Relaxed structures: P63mc AlN(0001)A on 4H SiC(0001)B

4 cells of AlN(0001)A on 4 of SiC(0001)B, with [2-1-10] along [11-20]; the film is strained by −0.9% and −0.9% in the plane and +0.5% along its normal. The learned potential PET-MAD placed the film on the substrate, for up to three pairs of terminations. DFT then relaxed up to 6 Å on each side of the interface, with the rest of the substrate held and the rest of the film rigid, and the same atoms of each slab alone.

The interface (36 Al, 40 C, 36 N and 40 Si atoms), relaxed in r2SCAN+rVV10:
152
Lattice="6.1479 0 0 3.074 5.3243 0 0 0 60.48" pbc="T T F"
Si 1.573 0.908 7.042
Si 4.57 0.908 7.043
Si 3.072 3.503 7.041
C 3.072 0.026 7.325
C 1.562 2.645 7.331
C 4.585 2.647 7.327
C 9.22 5.322 7.29
Si 4.617 2.666 9.21
Si 7.678 2.666 9.212
Si 6.146 5.317 9.21
Si 6.146 0 9.303
C 6.147 1.779 9.844
C 4.613 4.434 9.844
C 7.68 4.435 9.844
C 3.073 1.774 9.862
Si 3.074 1.775 11.749
Si 6.148 1.775 11.749
Si 4.611 4.437 11.749
Si 7.685 4.437 11.749
C 0 0 12.379
C 3.074 0 12.379
C 1.537 2.662 12.379
C 4.611 2.662 12.379
Si 0 0 14.265
Si 3.074 0 14.265
Si 1.537 2.662 14.265
Si 4.611 2.662 14.265
C 1.537 0.887 14.888
C 4.611 0.887 14.888
C 3.074 3.549 14.888
C 6.148 3.549 14.888
Si 1.537 0.887 16.78
Si 4.611 0.887 16.78
Si 3.074 3.549 16.78
Si 6.148 3.549 16.78
C 0 0 17.411
C 3.074 0 17.411
C 1.537 2.662 17.411
C 4.611 2.662 17.411
Si 0 0 19.296
Si 3.074 0 19.296
Si 1.537 2.662 19.296
Si 4.611 2.662 19.296
C 3.074 1.775 19.919
C 6.148 1.775 19.919
C 4.611 4.437 19.919
C 7.685 4.437 19.919
Si 3.074 1.775 21.811
Si 6.148 1.775 21.811
Si 4.611 4.437 21.811
Si 7.685 4.437 21.811
C 0 0 22.442
C 3.074 0 22.442
C 1.537 2.662 22.442
C 4.611 2.662 22.442
Si 0 0 24.328
Si 3.074 0 24.328
Si 1.537 2.662 24.328
Si 4.611 2.662 24.328
C 1.537 0.887 24.951
C 4.611 0.887 24.951
C 3.074 3.549 24.951
C 6.148 3.549 24.951
Si 1.536 0.886 26.847
Si 4.612 0.886 26.847
Si 3.074 3.55 26.847
Si 6.148 3.549 26.859
C 0 0 27.46
C 3.074 0.009 27.476
C 1.545 2.657 27.476
C 4.603 2.657 27.475
Si 4.621 2.667 29.373
Si 7.675 2.667 29.373
Si 3.074 5.324 29.356
Si 6.148 5.312 29.373
C 6.148 1.771 29.958
C 4.608 4.438 29.958
C 7.688 4.438 29.957
C 3.075 1.774 30.053
Si 3.074 1.774 31.924
Al 6.148 1.8 31.91
Al 4.634 4.423 31.911
Al 7.662 4.423 31.91
N 1.612 0.93 32.565
N 4.536 0.93 32.564
N 3.074 3.462 32.564
N 6.148 3.548 32.597
Al 1.55 0.893 34.475
Al 4.599 0.893 34.475
Al 3.074 3.534 34.475
Al 6.148 3.548 34.461
N 3.074 1.773 35.096
N 6.148 1.768 35.065
N 4.606 4.438 35.065
N 7.69 4.438 35.065
Al 3.074 1.773 36.979
Al 6.148 1.772 36.965
Al 4.61 4.436 36.965
Al 7.686 4.436 36.965
N 1.537 0.886 37.571
N 4.611 0.886 37.571
N 3.074 3.548 37.571
N 6.148 3.548 37.571
Al 1.537 0.886 39.466
Al 4.611 0.886 39.466
Al 3.074 3.548 39.466
Al 6.148 3.548 39.466
N 3.074 1.773 40.07
N 6.148 1.773 40.07
N 4.611 4.435 40.07
N 7.685 4.435 40.07
Al 3.074 1.773 41.965
Al 6.148 1.773 41.965
Al 4.611 4.435 41.965
Al 7.685 4.435 41.965
N 1.537 0.886 42.568
N 4.611 0.886 42.568
N 3.074 3.548 42.568
N 6.148 3.548 42.568
Al 1.537 0.886 44.463
Al 4.611 0.886 44.463
Al 3.074 3.548 44.463
Al 6.148 3.548 44.463
N 3.074 1.773 45.067
N 6.148 1.773 45.067
N 4.611 4.435 45.067
N 7.685 4.435 45.067
Al 3.074 1.773 46.962
Al 6.148 1.773 46.962
Al 4.611 4.435 46.962
Al 7.685 4.435 46.962
N 1.537 0.886 47.566
N 4.611 0.886 47.566
N 3.074 3.548 47.566
N 6.148 3.548 47.566
Al 6.148 3.547 49.439
Al 1.55 0.894 49.459
Al 4.597 0.892 49.46
Al 3.074 3.53 49.459
N 6.148 1.762 50.009
N 4.602 4.44 50.007
N 7.694 4.438 50.008
N 3.074 1.772 50.211
Al 6.148 1.869 51.871
Al 4.695 4.386 51.868
Al 7.601 4.384 51.87
Al 3.074 1.77 52.236
N 6.147 3.548 52.405
N 1.432 0.825 52.638
N 4.716 0.822 52.638
N 3.075 3.665 52.638
Al 3.075 5.32 53.488

The strained slab of P63mc AlN(0001)A alone (36 Al and 36 N atoms), relaxed in r2SCAN+rVV10:
72
Lattice="6.1479 0 0 3.074 5.3243 0 0 0 34.56" pbc="T T F"
Al 0.034 0.019 6.702
Al 3.035 0.021 6.701
Al 1.536 2.616 6.702
N 7.682 4.434 6.933
N 3.058 1.764 6.956
N 6.162 1.764 6.956
N 4.609 4.454 6.956
Al 3.112 1.795 8.806
Al 6.108 1.795 8.807
Al 4.61 4.39 8.807
Al 7.683 4.434 8.922
N 1.536 2.658 9.44
N 3.074 5.322 9.439
N 6.145 5.323 9.44
N 4.61 2.66 9.494
Al 0.003 -0.001 11.34
Al 3.069 -0.001 11.34
Al 1.536 2.655 11.34
Al 4.61 2.659 11.355
N 3.073 1.772 11.954
N 6.147 1.772 11.954
N 4.61 4.434 11.954
N 7.684 4.434 11.954
Al 3.073 1.772 13.849
Al 6.147 1.772 13.849
Al 4.61 4.434 13.849
Al 7.684 4.434 13.849
N 1.536 2.659 14.453
N 4.61 2.659 14.453
N 3.073 5.322 14.453
N 6.147 5.322 14.453
Al 1.536 2.659 16.348
Al 4.61 2.659 16.348
Al 3.073 5.321 16.348
Al 6.147 5.321 16.348
N 3.073 1.772 16.952
N 6.147 1.772 16.952
N 4.61 4.434 16.952
N 7.684 4.434 16.952
Al 3.073 1.772 18.847
Al 6.147 1.772 18.847
Al 4.61 4.434 18.847
Al 7.684 4.434 18.847
N 1.536 2.659 19.45
N 4.61 2.659 19.45
N 3.073 5.322 19.45
N 6.147 5.322 19.45
Al 1.536 2.659 21.345
Al 4.61 2.659 21.345
Al 3.073 5.321 21.345
Al 6.147 5.321 21.345
N 3.073 1.772 21.949
N 6.147 1.772 21.949
N 4.61 4.434 21.949
N 7.684 4.434 21.949
Al 3.086 1.78 23.842
Al 6.133 1.778 23.843
Al 4.61 4.416 23.842
Al 7.684 4.433 23.822
N 0.008 0 24.391
N 3.064 0.002 24.39
N 1.536 2.649 24.392
N 4.609 2.658 24.595
Al 7.684 2.755 26.254
Al 6.231 5.273 26.251
Al 9.137 5.27 26.253
Al 4.609 2.656 26.619
N 7.683 4.434 26.788
N 2.968 1.711 27.021
N 6.252 1.709 27.021
N 4.611 4.551 27.022
Al 1.537 0.882 27.872

The interface (36 Al, 40 C, 36 N and 40 Si atoms), relaxed in r2SCAN+rVV10:
152
Lattice="6.1479 0 0 3.074 5.3243 0 0 0 60.48" pbc="T T F"
Si 4.613 2.718 7.065
Si 3.12 5.3 7.066
Si 6.101 5.298 7.068
C 1.537 0.869 7.318
C 4.61 0.888 7.289
C 3.093 3.561 7.319
C 6.135 3.558 7.317
Si 1.537 0.919 9.181
Si 3.049 3.534 9.18
Si 6.177 3.534 9.179
Si 4.612 0.889 9.292
C 1.538 2.662 9.847
C 4.612 2.668 9.828
C 3.079 5.322 9.827
C 6.144 5.322 9.827
Si 0 0 11.728
Si 3.074 0 11.728
Si 1.537 2.662 11.728
Si 4.611 2.662 11.728
C 3.074 1.775 12.351
C 6.148 1.775 12.351
C 4.611 4.437 12.351
C 7.685 4.437 12.351
Si 3.074 1.775 14.243
Si 6.148 1.775 14.243
Si 4.611 4.437 14.243
Si 7.685 4.437 14.243
C 0 0 14.873
C 3.074 0 14.873
C 1.537 2.662 14.873
C 4.611 2.662 14.873
Si 0 0 16.759
Si 3.074 0 16.759
Si 1.537 2.662 16.759
Si 4.611 2.662 16.759
C 1.537 0.887 17.382
C 4.611 0.887 17.382
C 3.074 3.549 17.382
C 6.148 3.549 17.382
Si 1.537 0.887 19.274
Si 4.611 0.887 19.274
Si 3.074 3.549 19.274
Si 6.148 3.549 19.274
C 0 0 19.905
C 3.074 0 19.905
C 1.537 2.662 19.905
C 4.611 2.662 19.905
Si 0 0 21.791
Si 3.074 0 21.791
Si 1.537 2.662 21.791
Si 4.611 2.662 21.791
C 3.074 1.775 22.414
C 6.148 1.775 22.414
C 4.611 4.437 22.414
C 7.685 4.437 22.414
Si 3.074 1.775 24.306
Si 6.148 1.775 24.306
Si 4.611 4.437 24.306
Si 7.685 4.437 24.306
C 0 0 24.936
C 3.074 0 24.936
C 1.537 2.662 24.936
C 4.611 2.662 24.936
Si 0.002 0.001 26.833
Si 3.072 0.001 26.833
Si 1.537 2.659 26.833
Si 4.611 2.662 26.825
C 1.537 0.887 27.434
C 4.611 0.895 27.446
C 3.081 3.545 27.446
C 6.141 3.545 27.446
Si 1.537 0.887 29.335
Si 4.611 0.875 29.35
Si 3.064 3.555 29.349
Si 6.157 3.554 29.35
C 0.002 0.001 29.939
C 3.071 0.001 29.939
C 1.537 2.658 29.939
C 4.611 2.661 30.032
Si 4.611 2.661 31.904
Al 7.685 2.688 31.892
Al 6.171 5.31 31.892
Al 9.199 5.31 31.892
N 3.149 1.817 32.544
N 6.072 1.817 32.544
N 4.611 4.349 32.544
N 7.685 4.436 32.577
Al 7.684 4.435 34.442
Al 3.086 1.78 34.455
Al 6.135 1.78 34.455
Al 4.611 4.421 34.455
N 0.005 0.001 35.044
N 3.069 0.001 35.044
N 1.537 2.655 35.044
N 4.611 2.661 35.075
Al 1.536 2.659 36.945
Al 3.075 5.323 36.945
Al 6.146 5.323 36.945
Al 4.611 2.66 36.96
N 3.074 1.773 37.55
N 6.147 1.773 37.55
N 4.611 4.435 37.55
N 7.684 4.435 37.55
Al 3.074 1.773 39.445
Al 6.148 1.773 39.445
Al 4.611 4.435 39.445
Al 7.684 4.435 39.445
N 1.537 2.66 40.049
N 4.611 2.66 40.049
N 3.074 5.323 40.049
N 6.147 5.323 40.049
Al 1.537 2.66 41.944
Al 4.611 2.66 41.944
Al 3.074 5.322 41.944
Al 6.148 5.322 41.944
N 3.074 1.773 42.548
N 6.147 1.773 42.548
N 4.611 4.435 42.548
N 7.684 4.435 42.548
Al 3.074 1.773 44.443
Al 6.148 1.773 44.443
Al 4.611 4.435 44.443
Al 7.684 4.435 44.443
N 1.537 2.66 45.046
N 4.611 2.66 45.046
N 3.074 5.323 45.046
N 6.147 5.323 45.046
Al 1.537 2.66 46.941
Al 4.611 2.66 46.941
Al 3.074 5.322 46.941
Al 6.148 5.322 46.941
N 3.074 1.773 47.545
N 6.147 1.773 47.545
N 4.611 4.435 47.545
N 7.684 4.435 47.545
Al 3.087 1.781 49.438
Al 6.134 1.78 49.439
Al 4.61 4.417 49.438
Al 7.684 4.434 49.418
N 0.009 0.001 49.987
N 3.064 0.003 49.986
N 1.536 2.65 49.988
N 4.61 2.659 50.19
Al 7.684 2.756 51.85
Al 6.231 5.274 51.847
Al 9.138 5.271 51.849
Al 4.61 2.658 52.215
N 7.683 4.435 52.384
N 2.968 1.712 52.617
N 6.252 1.71 52.617
N 4.612 4.552 52.617
Al 1.537 0.883 53.467

The interface (36 Al, 40 C, 36 N and 40 Si atoms), relaxed in r2SCAN+rVV10:
152
Lattice="6.1479 0 0 3.074 5.3243 0 0 0 60.48" pbc="T T F"
C 7.685 4.431 6.753
Si 4.61 0.685 7.864
Si 2.901 3.646 7.864
Si 6.318 3.648 7.867
C 4.608 2.66 8.222
Si 1.534 0.886 8.441
C 0.013 0.008 8.702
C 3.054 0.009 8.703
C 1.534 2.643 8.704
Si 4.61 2.663 10.39
Si 7.682 2.668 10.577
Si 6.152 5.321 10.577
Si 9.212 5.32 10.577
C 3.091 1.785 11.128
C 6.128 1.784 11.127
C 4.608 4.417 11.128
C 7.682 4.436 11.165
Si 3.074 1.775 13.039
Si 6.148 1.775 13.039
Si 4.611 4.437 13.039
Si 7.685 4.437 13.039
C 0 0 13.67
C 3.074 0 13.67
C 1.537 2.662 13.67
C 4.611 2.662 13.67
Si 0 0 15.556
Si 3.074 0 15.556
Si 1.537 2.662 15.556
Si 4.611 2.662 15.556
C 1.537 0.887 16.179
C 4.611 0.887 16.179
C 3.074 3.549 16.179
C 6.148 3.549 16.179
Si 1.537 0.887 18.071
Si 4.611 0.887 18.071
Si 3.074 3.549 18.071
Si 6.148 3.549 18.071
C 0 0 18.701
C 3.074 0 18.701
C 1.537 2.662 18.701
C 4.611 2.662 18.701
Si 0 0 20.587
Si 3.074 0 20.587
Si 1.537 2.662 20.587
Si 4.611 2.662 20.587
C 3.074 1.775 21.21
C 6.148 1.775 21.21
C 4.611 4.437 21.21
C 7.685 4.437 21.21
Si 3.074 1.775 23.102
Si 6.148 1.775 23.102
Si 4.611 4.437 23.102
Si 7.685 4.437 23.102
C 0 0 23.733
C 3.074 0 23.733
C 1.537 2.662 23.733
C 4.611 2.662 23.733
Si 0 0 25.618
Si 3.074 0 25.618
Si 1.537 2.662 25.618
Si 4.611 2.662 25.618
C 1.537 0.887 26.244
C 4.611 0.886 26.23
C 3.073 3.55 26.23
C 6.149 3.55 26.23
Si 1.537 0.887 28.147
Si 4.611 0.891 28.127
Si 3.077 3.547 28.127
Si 6.145 3.547 28.127
C 4.611 2.662 28.742
C 7.685 2.675 28.762
C 6.159 5.317 28.761
C 9.21 5.317 28.761
Si 0.021 0.011 30.648
Si 3.052 0.011 30.648
Si 1.537 2.636 30.648
Si 4.611 2.661 30.645
C 3.078 1.776 31.248
C 6.143 1.776 31.248
C 4.611 4.43 31.248
N 7.685 4.436 31.232
Al 3.069 1.77 33.254
Al 6.153 1.77 33.254
Al 4.611 4.44 33.254
Al 7.685 4.434 33.261
N 1.537 0.885 33.882
N 4.611 0.877 33.859
N 3.067 3.551 33.86
N 6.155 3.551 33.859
Al 1.537 0.885 35.761
Al 4.611 0.883 35.756
Al 3.073 3.548 35.756
Al 6.15 3.548 35.756
N 3.076 1.773 36.365
N 6.146 1.773 36.365
N 4.611 4.432 36.365
N 7.685 4.434 36.367
Al 3.075 1.772 38.258
Al 6.149 1.772 38.258
Al 4.612 4.434 38.258
Al 7.685 4.434 38.258
N 1.538 0.885 38.862
N 4.611 0.885 38.862
N 3.075 3.547 38.862
N 6.148 3.547 38.862
Al 1.538 0.885 40.757
Al 4.612 0.885 40.757
Al 3.075 3.547 40.757
Al 6.149 3.547 40.757
N 3.075 1.772 41.361
N 6.149 1.772 41.361
N 4.612 4.434 41.361
N 7.686 4.434 41.361
Al 3.075 1.772 43.256
Al 6.149 1.772 43.256
Al 4.612 4.434 43.256
Al 7.685 4.434 43.256
N 1.538 0.885 43.86
N 4.611 0.885 43.86
N 3.075 3.547 43.86
N 6.148 3.547 43.86
Al 1.538 0.885 45.754
Al 4.612 0.885 45.754
Al 3.075 3.547 45.754
Al 6.149 3.547 45.754
N 3.075 1.772 46.358
N 6.149 1.772 46.358
N 4.612 4.434 46.358
N 7.686 4.434 46.358
Al 3.075 1.772 48.253
Al 6.149 1.772 48.253
Al 4.612 4.434 48.253
Al 7.685 4.434 48.253
N 1.538 0.885 48.857
N 4.611 0.885 48.857
N 3.075 3.547 48.857
N 6.148 3.547 48.857
Al 4.61 0.883 50.727
Al 1.537 0.857 50.752
Al 3.097 3.56 50.752
Al 6.124 3.559 50.752
N 3.095 1.76 51.342
N 6.127 1.759 51.339
N 4.611 4.434 51.313
N 7.685 4.456 51.341
Al 2.867 1.892 53.197
Al 6.353 1.888 53.195
Al 7.682 4.194 53.197
Al 4.611 4.434 53.284
N 1.537 0.856 53.744
N 3.096 3.561 53.747
N 6.122 3.557 53.746

The strained slab of P63mc AlN(0001)A alone (36 Al and 36 N atoms), relaxed in r2SCAN+rVV10:
72
Lattice="6.1479 0 0 3.074 5.3243 0 0 0 35.84" pbc="T T F"
N 3.075 5.322 7.051
Al 6.148 1.561 8.129
Al 4.429 4.54 8.129
Al 7.868 4.54 8.129
N 6.149 3.547 8.507
Al 3.075 1.772 8.799
N 1.553 0.893 9
N 4.596 0.893 9
N 3.074 3.53 9
Al 6.148 3.547 10.623
Al 1.515 0.871 10.858
Al 4.634 0.871 10.858
Al 3.075 3.573 10.858
N 3.074 1.772 11.413
N 6.149 1.804 11.401
N 4.639 4.418 11.401
N 7.658 4.418 11.401
Al 3.075 1.772 13.3
Al 6.149 1.772 13.3
Al 4.612 4.434 13.3
Al 7.686 4.434 13.3
N 1.538 0.884 13.904
N 4.611 0.884 13.904
N 3.075 3.547 13.904
N 6.148 3.547 13.904
Al 1.538 0.884 15.799
Al 4.612 0.884 15.799
Al 3.075 3.547 15.799
Al 6.149 3.547 15.799
N 3.075 1.772 16.402
N 6.149 1.772 16.402
N 4.612 4.434 16.402
N 7.686 4.434 16.402
Al 3.075 1.772 18.297
Al 6.149 1.772 18.297
Al 4.612 4.434 18.297
Al 7.686 4.434 18.297
N 1.538 0.884 18.901
N 4.611 0.884 18.901
N 3.075 3.547 18.901
N 6.148 3.547 18.901
Al 1.538 0.884 20.796
Al 4.612 0.884 20.796
Al 3.075 3.547 20.796
Al 6.149 3.547 20.796
N 3.075 1.772 21.4
N 6.149 1.772 21.4
N 4.612 4.434 21.4
N 7.686 4.434 21.4
Al 3.075 1.772 23.295
Al 6.149 1.772 23.295
Al 4.612 4.434 23.295
Al 7.686 4.434 23.295
N 1.538 0.884 23.898
N 4.611 0.884 23.898
N 3.075 3.547 23.898
N 6.148 3.547 23.898
Al 1.537 0.857 25.794
Al 4.61 0.882 25.769
Al 3.097 3.559 25.793
Al 6.124 3.559 25.794
N 3.095 1.76 26.383
N 6.127 1.758 26.38
N 4.611 4.434 26.355
N 7.685 4.456 26.383
Al 2.867 1.891 28.239
Al 6.353 1.888 28.236
Al 7.682 4.194 28.238
Al 4.611 4.433 28.325
N 1.537 0.856 28.785
N 3.096 3.561 28.789
N 6.122 3.556 28.787
